Relaxed crystal structures

Hf3NbSi4As4 (C2/m), relaxed in r2SCAN:
{"group": "C2/m", "cell": {"a": 10.089, "b": 10.084, "c": 8.143, "beta": 89.92}, "sites": [["Nb", "4i", 0.6245, 0, 0.256], ["Hf", "4i", 0.1243, 0, 0.2631], ["Hf", "8j", 0.375, 0.2503, 0.2631], ["As", "4i", 0.1294, 0, 0.6151], ["As", "4i", 0.6217, 0, 0.608], ["As", "8j", 0.3753, 0.2455, 0.6166], ["Si", "4g", 0, 0.1251, 0], ["Si", "4g", 0, 0.3759, 0], ["Si", "8j", 0.2507, 0.1244, -0.0004]]}

Hf2Si2SbAs (Pmma), relaxed in r2SCAN:
{"group": "Pmma", "cell": {"a": 5.164, "b": 5.165, "c": 8.459}, "sites": [["Hf", "2e", 0.25, 0, 0.2548], ["Hf", "2f", 0.25, 0.5, 0.753], ["As", "2e", 0.25, 0, 0.6202], ["Sb", "2f", 0.25, 0.5, 0.3959], ["Si", "4g", 0, 0.2478, 0]]}

Hf3Si3SbAs2 (C2/m), relaxed in r2SCAN:
{"group": "C2/m", "cell": {"a": 15.382, "b": 5.138, "c": 8.393, "beta": 89.82}, "sites": [["Hf", "4i", 0.0879, 0, 0.2488], ["Hf", "4i", 0.4165, 0, 0.2566], ["Hf", "4i", 0.7439, 0, 0.2597], ["Sb", "4i", 0.0839, 0, 0.602], ["As", "4i", 0.4191, 0, 0.6216], ["As", "4i", 0.7504, 0, 0.6163], ["Si", "4g", 0, 0.2514, 0], ["Si", "8j", 0.1672, 0.2508, -0.0038]]}

Hf3Si3As2Te (C2/m), relaxed in r2SCAN:
{"group": "C2/m", "cell": {"a": 15.479, "b": 5.158, "c": 8.364, "beta": 89.63}, "sites": [["Hf", "4i", 0.0866, 0, 0.2516], ["Hf", "4i", 0.4166, 0, 0.2555], ["Hf", "4i", 0.7441, 0, 0.2584], ["Te", "4i", 0.087, 0, 0.6076], ["As", "4i", 0.4185, 0, 0.6242], ["As", "4i", 0.7493, 0, 0.6233], ["Si", "4g", 0, 0.2492, 0], ["Si", "8j", 0.167, 0.2499, -0.0023]]}

Hf2Si2AsTe (Pmma), relaxed in r2SCAN:
{"group": "Pmma", "cell": {"a": 5.205, "b": 5.198, "c": 8.48}, "sites": [["Hf", "2e", 0.25, 0, 0.2511], ["Hf", "2f", 0.25, 0.5, 0.7532], ["As", "2e", 0.25, 0, 0.6351], ["Te", "2f", 0.25, 0.5, 0.3855], ["Si", "4g", 0, 0.2482, 0]]}

Hf2Si2AsTe (Pmna), relaxed in r2SCAN:
{"group": "Pmna", "cell": {"a": 5.198, "b": 8.49, "c": 10.394}, "sites": [["Hf", "4h", 0, 0.2492, 0.1311], ["Hf", "4h", 0, 0.2494, 0.6177], ["Te", "4h", 0, 0.6118, 0.128], ["As", "4h", 0, 0.6371, 0.6241], ["Si", "4e", 0.2479, 0, 0], ["Si", "4g", 0.25, -0.0032, 0.25]]}

Hf3Si3As2Te (P4/nmm), relaxed in r2SCAN:
{"group": "P4/nmm", "origin": 2, "cell": {"a": 3.605, "c": 26.866}, "sites": [["Si", "2a", 0.75, 0.25, 0], ["Si", "4f", 0.75, 0.25, 0.3056], ["Hf", "2c", 0.25, 0.25, 0.0807], ["Hf", "2c", 0.25, 0.25, 0.7749], ["Hf", "2c", 0.25, 0.25, 0.3843], ["As", "2c", 0.25, 0.25, 0.8824], ["As", "2c", 0.25, 0.25, 0.1884], ["Te", "2c", 0.25, 0.25, 0.5631]]}

Hf3Si3As2Te (Pnma), relaxed in r2SCAN:
{"group": "Pnma", "cell": {"a": 6.654, "b": 10.988, "c": 9.179}, "sites": [["Hf", "4c", 0.2385, 0.25, 0.3309], ["Hf", "8d", 0.2357, 0.5739, 0.3365], ["Te", "4c", 0.0925, 0.25, 0.6371], ["As", "8d", 0.1025, 0.5848, 0.6386], ["Si", "4c", 0.1122, 0.25, 0.0372], ["Si", "8d", 0.1057, 0.5815, 0.0377]]}
